Relaxed point defects in Li2SrGeTe4 (I-42m)

Each is one defect in a periodic cell, named by the atoms that it adds and removes. Nearby atoms may have rearranged, and its site needn't be the most stable one. Unless it was free, the lattice is the bulk crystal's, which may come from another functional.

Te in place of one Li atom (Ge6Li11Sr6Te25, charge -1), relaxed in r2SCAN+rVV10:
48
Lattice="-7.5045 0 8.5513 -7.5045 0 -8.5513 -3.7523 -11.2568 -4.2757" pbc="T T T"
Te -9.342 -9.984 -9.805
Te -12.827 -9.816 -7.218
Te -9.714 -5.144 -7.177
Li -11.287 -7.466 -6.828
Li -7.567 -11.254 -6.679
Li -7.551 -3.638 -6.51
Te -9.158 -9.012 -5.9
Te -6.205 -5.953 -5.86
Te -13.383 -5.942 -5.802
Te -8.938 -1.404 -5.817
Ge -14.826 -7.529 -4.38
Ge -7.751 -7.438 -4.433
Sr -11.236 -3.688 -4.305
Ge -7.393 -0.025 -4.256
Sr -18.606 -10.991 -4.196
Sr -3.838 -3.993 -4.16
Te -3.846 -7.723 -3.251
Te -13.395 -9.056 -2.87
Te -6.353 -9.008 -2.906
Te -9.174 -5.959 -2.881
Te -16.327 -6.086 -2.839
Te -13.457 -1.447 -2.751
Te -6.08 -1.639 -2.727
Li -7.609 -3.797 -2.109
Li -11.165 -0.082 -2.097
Li -11.302 -7.48 -2.011
Li -15.042 -3.626 -2.028
Te -12.826 -5.21 -1.469
Te -2.302 -2.173 -1.491
Te -9.756 -9.718 -1.433
Te -9.752 -2.282 -1.365
Te -5.389 -5.132 -1.322
Sr -7.496 -7.41 -0.051
Ge -11.238 -11.237 0.048
Sr -14.972 -7.548 -0.026
Ge -3.804 -3.634 0.023
Sr -7.464 -0.006 -0.011
Ge -11.29 -3.796 0.059
Te -12.715 -9.709 1.511
Te -9.805 -5.336 1.51
Te -12.723 -2.265 1.536
Te -5.267 -2.154 1.562
Li -11.056 -0.145 2.035
Li -7.497 -3.786 2.08
Li -11.279 -7.522 2.498
Li -3.786 -0.051 2.456
Te -8.768 -9.005 2.638
Te -8.964 -1.585 2.928

Te in place of one Sr atom (Ge6Li12Sr5Te25, charge +2), relaxed in r2SCAN+rVV10:
48
Lattice="-7.5045 0 8.5513 -7.5045 0 -8.5513 -3.7523 -11.2568 -4.2757" pbc="T T T"
Te -9.69 -9.704 -9.953
Ge -11.196 -11.239 -8.583
Sr -7.6 -7.434 -8.615
Te -12.785 -9.775 -7.144
Te -9.761 -5.314 -6.985
Li -14.99 -11.249 -6.386
Li -11.341 -7.542 -6.414
Li -7.519 -3.758 -6.369
Te -5.985 -6.008 -5.892
Te -9.042 -8.993 -5.807
Te -8.94 -1.461 -5.803
Te -13.604 -6.033 -5.738
Ge -7.417 -7.57 -4.401
Sr -11.267 -11.251 -4.312
Sr -11.118 -3.859 -4.286
Ge -15.059 -7.521 -4.199
Te -5.853 -9.196 -3.08
Te -5.996 -1.564 -2.857
Te -13.492 -8.994 -2.751
Te -8.8 -6.105 -2.776
Li -15.094 -11.25 -2.254
Li -11.184 -7.52 -2.211
Li -3.829 -0.021 -2.168
Li -7.475 -11.24 -2.067
Li -3.794 -7.569 -2.068
Li -15.048 -3.861 -2.145
Li -7.489 -3.737 -2.063
Te -12.725 -5.319 -1.611
Te -9.758 -2.251 -1.58
Te -9.745 -9.734 -1.415
Te -5.196 -5.148 -1.414
Te -2.195 -2.213 -1.303
Ge -11.319 -3.724 -0.145
Ge -11.296 -11.256 -0.038
Sr -7.503 -7.49 0.075
Ge -3.753 -3.734 0.217
Te -12.951 -2.182 1.195
Te -9.777 -5.151 1.392
Te -12.672 -9.83 1.645
Te -5.274 -2.221 1.64
Li -11.164 -7.433 2.191
Li -7.534 -3.73 2.179
Te -9.078 -1.505 2.823
Te -9.063 -9.091 2.927
Sr -11.347 -3.787 4.142
Te -9.16 -5.987 5.701
Te -6.136 -1.444 5.879
Te -7.673 -0.133 8.168

Te in place of one Sr atom (Ge6Li12Sr5Te25, charge -2), relaxed in r2SCAN+rVV10:
48
Lattice="-7.5045 0 8.5513 -7.5045 0 -8.5513 -3.7523 -11.2568 -4.2757" pbc="T T T"
Te -9.777 -9.659 -9.96
Ge -11.118 -11.075 -8.312
Te -8.738 -1.269 -8.039
Te -9.746 -5.196 -7.237
Te -12.808 -9.68 -6.956
Li -7.542 -3.563 -6.754
Li -11.215 -7.444 -6.462
Li -7.241 -11.137 -6.013
Te -6.121 -5.958 -5.824
Te -13.43 -5.939 -5.779
Te -8.992 -8.957 -5.718
Te -8.908 -1.534 -5.255
Ge -14.957 -7.496 -4.37
Sr -11.219 -11.231 -4.259
Sr -11.325 -3.751 -4.325
Ge -7.547 -7.43 -4.226
Te -13.448 -1.535 -2.897
Te -13.48 -8.984 -2.848
Te -5.988 -8.905 -2.833
Te -9.108 -5.915 -2.838
Te -5.77 -1.353 -2.723
Li -7.453 -3.641 -2.319
Li -3.69 -7.455 -2.242
Li -15.019 -11.174 -1.995
Li -11.231 -7.544 -2.033
Te -2.411 -2.467 -1.995
Li -11.317 -0.03 -2.001
Li -14.933 -3.603 -1.835
Te -5.343 -5.313 -1.59
Te -9.642 -9.808 -1.524
Te -9.686 -2.218 -1.457
Te -12.724 -5.209 -1.427
Ge -3.801 -3.782 -0.212
Sr -15.016 -7.51 -0.065
Ge -11.198 -11.252 -0.027
Sr -7.486 -7.524 -0.049
Ge -11.165 -3.731 0.044
Te -12.742 -9.678 1.314
Te -9.687 -5.34 1.426
Te -5.198 -2.262 1.366
Te -12.639 -2.183 1.449
Li -3.522 -0.098 1.931
Li -11.301 -7.536 2.248
Li -7.489 -3.735 2.169
Te -8.982 -8.981 2.752
Te -8.993 -1.471 2.77
Sr -11.358 -3.885 4.014
Te -8.91 -5.931 5.625

Te in place of one Sr atom (Ge6Li12Sr5Te25, charge +1, atomic moments summing to 0.6 μB), relaxed in r2SCAN+rVV10:
48
Lattice="-7.5045 0 8.5513 -7.5045 0 -8.5513 -3.7523 -11.2568 -4.2757" pbc="T T T"
Te -9.72 -9.726 -9.922
Ge -11.256 -11.255 -8.551
Sr -7.599 -7.448 -8.599
Te -12.788 -9.747 -7.105
Te -9.753 -5.273 -7.088
Li -14.991 -11.229 -6.398
Li -11.285 -7.514 -6.437
Li -7.547 -3.709 -6.433
Te -6.021 -5.966 -5.86
Te -9.021 -9.014 -5.806
Te -13.506 -5.947 -5.717
Te -9.021 -1.511 -5.698
Ge -7.431 -7.569 -4.383
Sr -11.096 -3.859 -4.304
Sr -3.834 -3.788 -4.271
Ge -14.975 -7.471 -4.239
Te -5.824 -9.185 -3.096
Te -13.49 -9.003 -2.762
Te -8.897 -6.133 -2.796
Te -6.017 -1.536 -2.817
Te -13.634 -1.457 -2.666
Li -15.1 -11.224 -2.233
Li -11.215 -7.543 -2.18
Li -3.758 -7.584 -2.114
Li -7.508 -3.778 -2.113
Li -3.808 -0.046 -2.115
Li -15.068 -3.846 -2.046
Te -12.722 -5.293 -1.566
Te -2.353 -2.352 -1.478
Te -9.753 -2.25 -1.541
Te -9.71 -9.764 -1.424
Te -5.326 -5.34 -1.428
Ge -11.315 -3.702 -0.097
Ge -11.281 -11.246 -0.027
Ge -3.83 -3.819 0.04
Sr -7.507 0 -0.03
Sr -7.521 -7.463 0.105
Te -12.946 -2.13 1.218
Te -9.806 -5.126 1.472
Te -5.27 -2.253 1.522
Te -12.63 -9.844 1.704
Li -3.696 -0.018 2.082
Li -7.528 -3.704 2.197
Li -11.191 -7.409 2.273
Te -8.968 -8.964 2.85
Te -9.083 -1.483 2.844
Te -9.076 -5.998 5.705
Te -7.508 -0.098 8.117

Te in place of one Ge atom (Ge5Li12Sr6Te25, charge +2), relaxed in r2SCAN+rVV10:
48
Lattice="-7.5045 0 8.5513 -7.5045 0 -8.5513 -3.7523 -11.2568 -4.2757" pbc="T T T"
Te -9.881 -9.648 -10.166
Li -6.977 -3.93 -7.23
Te -13.638 -9.905 -7.088
Te -9.681 -4.946 -7.078
Li -11.682 -7.713 -6.564
Te -9.243 -8.876 -5.9
Te -8.77 -2.22 -5.856
Te -6.009 -6.056 -5.761
Te -13.466 -5.88 -5.693
Li -7.378 -10.861 -5.605
Ge -7.701 -7.46 -4.365
Sr -11.258 -11.235 -4.221
Ge -14.889 -7.461 -4.241
Sr -11.341 -3.715 -4.202
Te -7.583 -0.064 -4.224
Te -6.189 -9.104 -2.986
Te -9.07 -5.914 -2.853
Te -5.32 -1.316 -2.899
Te -16.58 -6.113 -2.831
Te -13.531 -9.067 -2.744
Te -13.508 -1.484 -2.702
Li -7.278 -3.651 -2.592
Li -15.09 -3.738 -2.473
Li -3.951 -7.523 -2.409
Li -11.305 -7.481 -2.103
Te -2.481 -2.201 -1.674
Te -9.544 -2.291 -1.556
Te -5.264 -5.284 -1.473
Li -15.024 -11.253 -1.378
Te -9.755 -9.737 -1.434
Te -12.829 -5.176 -1.359
Li -11.466 -0.403 -0.99
Sr -7.583 -7.355 -0.179
Ge -11.084 -3.742 -0.059
Sr -14.997 -7.518 0.002
Ge -3.839 -3.679 -0.044
Sr -0.115 -0.124 -0.012
Ge -11.216 -11.244 0.059
Te -12.485 -2.038 1.315
Te -5.236 -2.113 1.442
Te -12.716 -9.73 1.522
Te -9.682 -5.278 1.457
Li -11.251 -7.482 1.966
Li -7.452 -3.684 2.011
Te -8.708 -9.023 2.688
Li -3.651 -0.059 2.681
Te -8.947 -1.507 2.873
Sr -11.22 -3.871 4.123

Te in place of one Ge atom (Ge5Li12Sr6Te25, charge +1, atomic moments summing to 0.6 μB), loosely relaxed in r2SCAN+rVV10:
48
Lattice="-7.5045 0 8.5513 -7.5045 0 -8.5513 -3.7523 -11.2568 -4.2757" pbc="T T T"
Te -9.789 -9.584 -10.158
Sr -7.519 -7.443 -8.566
Te -11.31 -11.254 -8.489
Te -9.761 -5.244 -7.108
Te -13.302 -9.792 -6.971
Li -7.285 -3.816 -6.805
Li -11.484 -7.538 -6.569
Te -8.937 -1.789 -5.924
Li -7.39 -11.014 -5.828
Te -9.176 -8.917 -5.844
Te -6.011 -6.01 -5.748
Te -13.53 -5.941 -5.706
Ge -14.997 -7.484 -4.25
Ge -7.623 -7.484 -4.336
Sr -11.26 -3.786 -4.295
Sr -11.267 -11.221 -4.245
Te -6.123 -9.095 -2.956
Te -13.544 -9.016 -2.763
Te -16.531 -6.007 -2.795
Te -9.037 -5.973 -2.817
Te -13.454 -1.484 -2.794
Te -5.506 -1.426 -2.819
Li -3.88 -7.485 -2.367
Li -7.322 -3.723 -2.412
Li -14.99 -3.737 -2.329
Li -11.287 -7.49 -2.137
Te -2.299 -2.279 -1.555
Te -9.775 -9.719 -1.469
Te -5.265 -5.303 -1.491
Te -12.748 -5.217 -1.47
Te -9.56 -2.318 -1.539
Li -11.416 -0.272 -1.258
Sr -7.559 -7.424 -0.076
Ge -11.137 -3.751 -0.067
Ge -11.218 -11.251 0.013
Ge -3.765 -3.776 -0.038
Te -12.597 -2.114 1.317
Te -12.782 -9.747 1.429
Te -5.258 -2.246 1.412
Te -9.747 -5.293 1.457
Li -7.494 -3.756 2.03
Li -11.299 -7.512 2.062
Li -3.761 -0.061 2.441
Te -8.975 -8.973 2.786
Te -8.93 -1.536 2.823
Li -11.266 -0.027 2.777
Sr -11.279 -11.251 4.18
Sr -11.173 -3.832 4.187

Li in place of one Te atom (Ge6Li13Sr6Te23, charge +1), relaxed in r2SCAN+rVV10:
48
Lattice="-7.5045 0 8.5513 -7.5045 0 -8.5513 -3.7523 -11.2568 -4.2757" pbc="T T T"
Ge -11.027 -10.917 -8.956
Sr -7.294 -7.33 -8.274
Te -12.691 -9.745 -7.182
Te -9.787 -5.302 -6.971
Li -15.024 -11.204 -6.701
Li -11.34 -7.516 -6.316
Li -7.552 -3.792 -6.164
Te -8.949 -8.969 -5.716
Te -8.994 -1.487 -5.652
Te -13.615 -6.024 -5.496
Te -5.826 -6.026 -5.51
Sr -11.1 -11.244 -4.327
Sr -3.833 -3.506 -4.254
Ge -7.475 -7.524 -4.152
Sr -11.227 -3.712 -4.229
Ge -15.067 -7.59 -4.047
Li -4.323 -6.964 -3.097
Te -6.006 -1.297 -2.974
Te -13.536 -1.534 -2.796
Te -5.972 -9.084 -2.708
Te -8.985 -5.987 -2.719
Te -13.742 -9.177 -2.485
Te -16.715 -6.37 -2.448
Li -16.847 -9.285 -2.263
Li -15.046 -3.909 -2.241
Li -7.52 -3.527 -2.164
Li -11.271 -7.57 -2.071
Li -3.749 -0.052 -2.085
Te -2.258 -2.383 -1.519
Te -9.725 -9.729 -1.381
Te -12.727 -5.278 -1.438
Te -5.4 -5.138 -1.355
Te -9.829 -2.106 -1.327
Sr -0.257 -0.269 -0.026
Sr -7.407 -7.489 0.084
Ge -3.734 -3.785 0.066
Ge -11.292 -3.744 0.087
Li -10.828 -0.478 0.98
Te -12.77 -9.812 1.512
Te -12.89 -2.257 1.508
Te -5.242 -2.27 1.502
Te -9.763 -5.234 1.567
Li -11.144 -7.635 2.113
Li -7.467 -3.78 2.099
Li -3.751 -0.057 2.27
Te -8.941 -1.552 2.786
Te -9.066 -9.229 3.163
Ge -7.508 -0.016 4.283

Li in place of one Sr atom (Ge6Li13Sr5Te24, charge -1), relaxed in r2SCAN+rVV10:
48
Lattice="-7.5045 0 8.5513 -7.5045 0 -8.5513 -3.7523 -11.2568 -4.2757" pbc="T T T"
Te -9.733 -9.714 -9.924
Ge -11.255 -11.254 -8.54
Sr -7.508 -7.516 -8.544
Te -12.786 -9.775 -7.064
Te -9.735 -5.236 -7.111
Li -7.497 -11.241 -6.409
Li -11.25 -7.509 -6.445
Li -7.509 -3.717 -6.416
Te -9 -8.994 -5.712
Te -13.468 -5.966 -5.74
Te -6.032 -5.997 -5.72
Te -9.017 -1.531 -5.677
Sr -11.259 -11.25 -4.297
Ge -14.998 -7.504 -4.328
Sr -11.243 -3.724 -4.264
Ge -7.497 -7.514 -4.215
Te -16.506 -6.007 -2.855
Te -13.502 -8.998 -2.838
Te -5.959 -9.037 -2.831
Te -9.037 -5.987 -2.798
Te -5.991 -1.495 -2.786
Li -15.069 -11.229 -2.176
Li -3.722 -7.55 -2.173
Li -11.266 -7.504 -2.113
Li -15.008 -3.76 -2.112
Li -7.501 -3.748 -2.125
Li -11.283 -0.017 -2.087
Te -9.734 -9.764 -1.506
Te -5.243 -5.292 -1.48
Te -2.265 -2.266 -1.53
Te -12.765 -5.252 -1.429
Te -9.771 -2.258 -1.429
Sr -7.482 -7.53 -0.009
Ge -3.749 -3.753 -0.033
Ge -11.271 -3.746 0.065
Te -12.747 -9.759 1.426
Te -5.256 -2.245 1.428
Te -9.747 -5.287 1.475
Te -12.808 -2.223 1.45
Li -7.509 -3.75 2.149
Li -3.697 -0.016 2.12
Li -11.265 -7.524 2.236
Te -8.998 -9.013 2.779
Te -9.034 -1.494 2.767
Sr -11.282 -3.747 4.235
Ge -7.504 -0.002 4.22
Te -6.018 -1.504 5.705
Li -7.709 -0.216 7.803

Li in place of one Ge atom (Ge5Li13Sr6Te24, charge -2, atomic moments summing to 0.6 μB), relaxed in r2SCAN+rVV10:
48
Lattice="-7.5045 0 8.5513 -7.5045 0 -8.5513 -3.7523 -11.2568 -4.2757" pbc="T T T"
Te -9.603 -9.88 -9.807
Sr -7.526 -0.066 -8.325
Te -9.837 -5.415 -7.179
Te -12.886 -9.614 -7.048
Li -7.615 -3.806 -6.501
Li -15.025 -11.142 -6.433
Li -11.4 -7.517 -6.307
Te -9.117 -1.671 -5.855
Te -8.957 -8.967 -5.757
Te -5.999 -5.961 -5.725
Te -13.593 -5.871 -5.663
Sr -11.261 -11.194 -4.547
Sr -11.208 -3.705 -4.402
Li -7.836 -0.021 -4.301
Ge -15.016 -7.519 -4.244
Ge -7.459 -7.502 -4.245
Sr -3.744 -3.711 -4.239
Te -5.844 -1.388 -3.033
Te -13.387 -8.979 -2.856
Te -8.982 -5.963 -2.825
Te -13.469 -1.501 -2.829
Te -6.005 -9.025 -2.736
Te -16.546 -6.076 -2.744
Li -7.423 -3.609 -2.359
Li -14.962 -11.217 -2.174
Li -14.966 -3.806 -2.229
Li -11.189 -7.471 -2.131
Li -3.705 -0.033 -2.125
Li -3.714 -7.641 -1.767
Te -9.728 -9.739 -1.464
Te -12.736 -5.266 -1.477
Te -5.274 -5.249 -1.509
Te -2.15 -2.293 -1.464
Te -9.76 -2.22 -1.549
Ge -11.23 -11.241 0.003
Sr -14.985 -7.579 -0.039
Ge -3.749 -3.757 -0.04
Ge -11.227 -3.732 -0.038
Sr -7.471 -7.523 0.097
Te -5.382 -2.247 1.299
Te -9.741 -5.243 1.448
Te -12.728 -9.755 1.503
Te -12.72 -2.284 1.479
Li -7.551 -3.712 2.097
Li -11.272 -7.454 2.2
Li -3.762 -0.108 2.19
Te -8.99 -1.474 2.798
Te -9.135 -9.007 2.944

Sr in place of one Te atom (Ge6Li12Sr7Te23, charge +2), relaxed in r2SCAN+rVV10:
48
Lattice="-7.5045 0 8.5513 -7.5045 0 -8.5513 -3.7523 -11.2568 -4.2757" pbc="T T T"
Sr -9.498 -9.555 -10.741
Ge -11.234 -11.033 -8.681
Te -9.75 -5.306 -6.96
Te -12.757 -9.737 -6.947
Li -15.052 -11.235 -6.637
Li -11.303 -7.497 -6.247
Li -7.545 -3.75 -6.13
Te -8.869 -8.975 -5.703
Te -9.074 -1.524 -5.587
Te -13.63 -5.982 -5.505
Te -5.804 -5.971 -5.488
Sr -11.019 -11.245 -4.275
Sr -3.865 -3.427 -4.35
Sr -11.215 -3.739 -4.21
Ge -15.075 -7.566 -4.103
Ge -7.391 -7.538 -4.127
Li -4.347 -6.809 -3.142
Te -6.046 -1.376 -2.857
Te -13.53 -1.532 -2.81
Te -5.797 -9.096 -2.704
Te -8.936 -6.037 -2.691
Te -13.71 -9.147 -2.526
Te -16.699 -6.308 -2.473
Li -15.033 -3.895 -2.485
Li -7.521 -3.607 -2.11
Li -3.76 -0.084 -2.123
Li -11.262 -7.52 -2.048
Te -2.323 -2.487 -1.617
Te -9.707 -9.683 -1.391
Te -12.736 -5.209 -1.442
Te -5.442 -5.193 -1.256
Te -9.795 -2.106 -1.339
Sr -0.422 -0.41 -0.193
Sr -7.415 -7.532 0.138
Ge -3.736 -3.824 0.082
Ge -11.309 -3.665 0.077
Sr -14.726 -7.21 0.313
Li -10.637 -0.552 0.936
Te -12.803 -9.823 1.449
Te -5.19 -2.272 1.526
Te -12.926 -2.092 1.479
Te -9.812 -5.177 1.567
Li -7.44 -3.79 1.874
Li -11.201 -7.595 2.07
Li -3.738 -0.012 2.279
Te -8.866 -1.584 2.782
Te -9.104 -9.174 3.048
Ge -7.469 0.001 4.258

Sr in place of one Te atom (Ge6Li12Sr7Te23, charge +4), relaxed in r2SCAN+rVV10:
48
Lattice="-7.5045 0 8.5513 -7.5045 0 -8.5513 -3.7523 -11.2568 -4.2757" pbc="T T T"
Sr -9.789 -9.676 -10.359
Te -12.709 -9.523 -6.951
Te -9.606 -5.131 -7.035
Li -15.167 -11.127 -6.604
Li -7.424 -11.123 -6.342
Li -11.058 -7.306 -6.237
Li -7.399 -3.751 -6.071
Te -8.874 -8.904 -5.772
Te -8.893 -1.35 -5.815
Te -13.592 -6.172 -5.596
Te -5.735 -5.978 -5.597
Sr -11.206 -3.749 -4.362
Sr -10.994 -11.162 -4.154
Ge -7.364 -7.464 -4.221
Ge -15.094 -7.608 -4.05
Ge -8.125 -0.477 -3.585
Li -4.291 -6.91 -3.315
Te -5.867 -9.132 -2.825
Te -8.931 -5.958 -2.819
Te -5.891 -1.376 -2.84
Te -16.73 -6.319 -2.501
Te -13.844 -9.184 -2.425
Li -15.094 -3.846 -2.32
Li -7.55 -11.241 -2.107
Li -11.25 -7.511 -2.144
Li -7.451 -3.699 -1.821
Te -2.407 -2.336 -1.688
Te -12.703 -5.192 -1.614
Te -9.703 -9.656 -1.436
Te -9.729 -1.984 -1.411
Te -5.281 -5.288 -1.337
Ge -11.232 -11.251 -0.096
Ge -11.293 -3.696 -0.064
Sr -7.492 -7.438 -0.018
Ge -3.705 -3.786 0.009
Sr -14.695 -7.14 0.22
Li -10.693 -0.483 0.912
Te -12.757 -9.745 1.345
Te -9.718 -5.157 1.378
Te -12.898 -2.149 1.358
Te -5.183 -2.281 1.471
Li -11.129 -7.562 1.94
Li -7.385 -3.796 2.124
Te -8.888 -1.566 2.702
Te -9.178 -9.151 3.154
Sr -11.215 -3.576 4.106
Te -5.991 -1.582 5.567
Sr -7.748 -0.305 8.067

Sr in place of one Te atom (Ge6Li12Sr7Te23, charge -2), relaxed in r2SCAN+rVV10:
48
Lattice="-7.5045 0 8.5513 -7.5045 0 -8.5513 -3.7523 -11.2568 -4.2757" pbc="T T T"
Sr -9.604 -9.433 -10.38
Ge -11.296 -11.202 -8.546
Te -9.703 -5.189 -6.962
Te -12.879 -9.749 -6.847
Te -9.021 -9.084 -6.475
Li -11.275 -7.52 -6.479
Li -7.493 -3.488 -5.947
Te -5.765 -5.849 -5.603
Te -13.422 -6.046 -5.457
Te -9.341 -1.534 -5.392
Ge -7.396 -7.746 -4.354
Ge -15.05 -7.564 -4.116
Sr -11.182 -3.845 -4.035
Li -4.346 -6.757 -3.321
Te -8.96 -6.084 -2.816
Te -6.19 -1.717 -2.776
Te -13.529 -1.561 -2.8
Te -5.413 -9.131 -2.598
Te -16.692 -6.202 -2.6
Te -13.745 -9.102 -2.464
Li -3.897 -0.171 -2.391
Li -15.036 -3.881 -2.28
Li -11.254 -0.116 -2.298
Li -7.427 -11.134 -2.116
Li -11.3 -7.438 -2.065
Li -7.697 -3.813 -1.783
Te -2.343 -2.414 -1.672
Te -9.719 -9.651 -1.51
Te -12.726 -5.158 -1.385
Te -5.359 -5.262 -1.272
Te -9.873 -2.216 -1.12
Sr -0.406 -0.305 -0.167
Sr -7.335 -0.028 -0.176
Sr -7.333 -7.608 -0.002
Ge -3.735 -3.774 0.058
Sr -14.683 -7.09 0.248
Ge -11.365 -3.804 0.535
Li -10.76 -0.461 0.928
Te -12.785 -9.827 1.394
Te -9.436 -5.504 1.463
Te -5.223 -2.213 1.464
Te -13.126 -1.379 1.804
Li -7.347 -3.883 2.049
Li -11.119 -7.573 2.096
Te -8.804 -1.553 2.669
Te -9.095 -9.231 3.148
Sr -11.369 -3.329 3.927
Ge -7.415 -0.005 4.227

Sr in place of one Te atom (Ge6Li12Sr7Te23, charge +3, atomic moments summing to 0.6 μB), relaxed in r2SCAN+rVV10:
48
Lattice="-7.5045 0 8.5513 -7.5045 0 -8.5513 -3.7523 -11.2568 -4.2757" pbc="T T T"
Sr -9.975 -9.838 -9.474
Te -12.581 -9.461 -7.177
Te -9.665 -5.185 -7.05
Li -15.046 -11.069 -6.702
Li -11.124 -7.3 -6.122
Li -7.467 -3.773 -6.143
Li -7.34 -11.133 -6
Te -8.802 -1.268 -5.922
Te -8.883 -8.884 -5.84
Te -5.728 -5.961 -5.596
Te -13.591 -6.102 -5.516
Sr -11.249 -3.747 -4.391
Ge -7.384 -7.443 -4.255
Sr -11.056 -11.148 -4.233
Ge -15.119 -7.645 -4.076
Ge -8.32 -0.696 -3.462
Li -4.245 -7.044 -3.333
Te -5.954 -9.18 -2.906
Te -5.821 -1.222 -2.947
Te -8.96 -5.952 -2.844
Te -13.837 -9.214 -2.489
Te -16.747 -6.447 -2.461
Li -15.038 -3.86 -2.332
Li -11.309 -7.524 -2.201
Li -7.402 -3.653 -1.921
Te -12.667 -5.179 -1.571
Te -2.263 -2.304 -1.631
Te -9.725 -9.646 -1.508
Te -9.732 -2.038 -1.462
Te -5.267 -5.263 -1.427
Ge -11.243 -11.246 -0.158
Sr -7.508 -7.419 0.009
Ge -3.678 -3.78 -0.047
Ge -11.296 -3.68 0.039
Sr -14.653 -7.125 0.176
Li -10.793 -0.487 0.95
Te -12.78 -9.77 1.309
Te -5.207 -2.287 1.385
Te -12.966 -2.157 1.389
Te -9.731 -5.167 1.475
Li -11.157 -7.56 1.868
Li -7.376 -3.811 2.127
Li -3.818 -0.034 2.2
Te -8.894 -1.595 2.669
Te -9.067 -9.052 2.876
Sr -11.238 -3.546 4.2
Te -5.947 -1.517 5.527
Sr -7.553 -0.129 8.096

Sr in place of one Li atom (Ge6Li11Sr7Te24, charge +1), relaxed in r2SCAN+rVV10:
48
Lattice="-7.5045 0 8.5513 -7.5045 0 -8.5513 -3.7523 -11.2568 -4.2757" pbc="T T T"
Te -9.825 -9.745 -10.034
Sr -7.56 -7.549 -8.555
Ge -11.335 -11.242 -8.55
Sr -7.536 -0.185 -8.534
Te -12.837 -9.753 -7.076
Te -9.685 -5.251 -7.06
Li -11.263 -7.501 -6.653
Li -15.053 -11.184 -6.173
Li -7.454 -3.814 -6.152
Li -7.559 -11.243 -6.145
Te -9.11 -8.974 -5.756
Te -13.421 -6.032 -5.762
Te -5.905 -6.131 -5.684
Te -9.037 -1.542 -5.724
Sr -11.269 -11.244 -4.269
Ge -7.557 -7.573 -4.251
Ge -14.958 -7.44 -4.253
Sr -11.243 -3.797 -4.259
Sr -3.758 -7.489 -3.45
Te -6.279 -9.288 -2.774
Te -13.554 -9.042 -2.803
Te -8.952 -5.963 -2.8
Te -16.237 -5.715 -2.791
Te -13.407 -1.456 -2.845
Te -6.014 -1.442 -2.826
Li -11.237 -7.52 -2.431
Li -7.453 -3.699 -1.984
Li -14.752 -3.632 -1.813
Te -5.205 -5.259 -1.481
Te -2.223 -2.267 -1.483
Te -9.777 -2.239 -1.454
Te -9.846 -9.667 -1.349
Te -12.646 -5.377 -1.344
Sr -7.459 -7.465 -0.003
Ge -3.688 -3.776 0.007
Ge -11.307 -11.254 0.065
Ge -11.19 -3.768 0.057
Li -11.266 -7.498 1.267
Te -5.299 -2.308 1.403
Te -12.798 -2.303 1.46
Te -12.805 -9.801 1.577
Te -9.705 -5.223 1.576
Li -11.33 -0.022 2.225
Li -7.462 -3.772 2.356
Li -3.972 -0.168 2.521
Te -8.99 -1.474 2.794
Te -9.129 -8.878 2.882
Sr -11.236 -3.538 4.276

Ge in place of one Te atom (Ge7Li12Sr6Te23, charge -2), relaxed in r2SCAN+rVV10:
48
Lattice="-7.5045 0 8.5513 -7.5045 0 -8.5513 -3.7523 -11.2568 -4.2757" pbc="T T T"
Ge -10.014 -10.106 -10.336
Li -11.125 -7.357 -9.773
Te -12.747 -9.668 -7.192
Te -9.868 -5.371 -7.178
Li -7.601 -3.608 -6.429
Li -11.269 -7.579 -6.119
Te -8.902 -8.998 -5.838
Te -6.083 -5.865 -5.784
Te -13.545 -6.003 -5.683
Te -9.303 -1.651 -5.52
Sr -11.237 -11.254 -4.445
Ge -7.565 -0.061 -4.404
Ge -15.066 -7.562 -4.263
Ge -7.328 -7.601 -4.115
Sr -11.292 -3.869 -4.14
Te -4.932 -9.104 -2.867
Te -13.403 -8.929 -2.823
Te -9.084 -5.999 -2.834
Te -6.052 -1.522 -2.849
Li -15.055 -3.842 -2.355
Li -7.242 -11.082 -2.301
Li -3.772 -0.025 -2.305
Li -14.754 -11.135 -2.195
Li -7.651 -3.716 -2.207
Li -11.142 -0.061 -2.189
Li -11.26 -7.376 -1.898
Te -9.653 -9.697 -1.624
Te -2.323 -2.361 -1.612
Te -5.385 -5.252 -1.52
Te -12.847 -5.167 -1.401
Te -9.797 -2.273 -1.286
Ge -11.144 -11.254 -0.155
Sr -14.909 -7.399 0.002
Sr -7.6 -7.441 0.041
Ge -3.845 -3.787 -0.044
Ge -11.446 -3.647 0.33
Te -12.72 -9.75 1.277
Te -5.256 -2.212 1.409
Te -9.762 -5.386 1.542
Te -13.018 -1.52 1.627
Li -7.521 -3.812 1.919
Te -8.93 -1.536 2.704
Te -8.969 -9.123 2.775
Li -11.323 -7.561 2.798
Sr -11.354 -3.741 4.135
Te -5.948 -1.548 5.601
Te -9.131 -6.12 5.754
Sr -7.6 -0.21 8.129
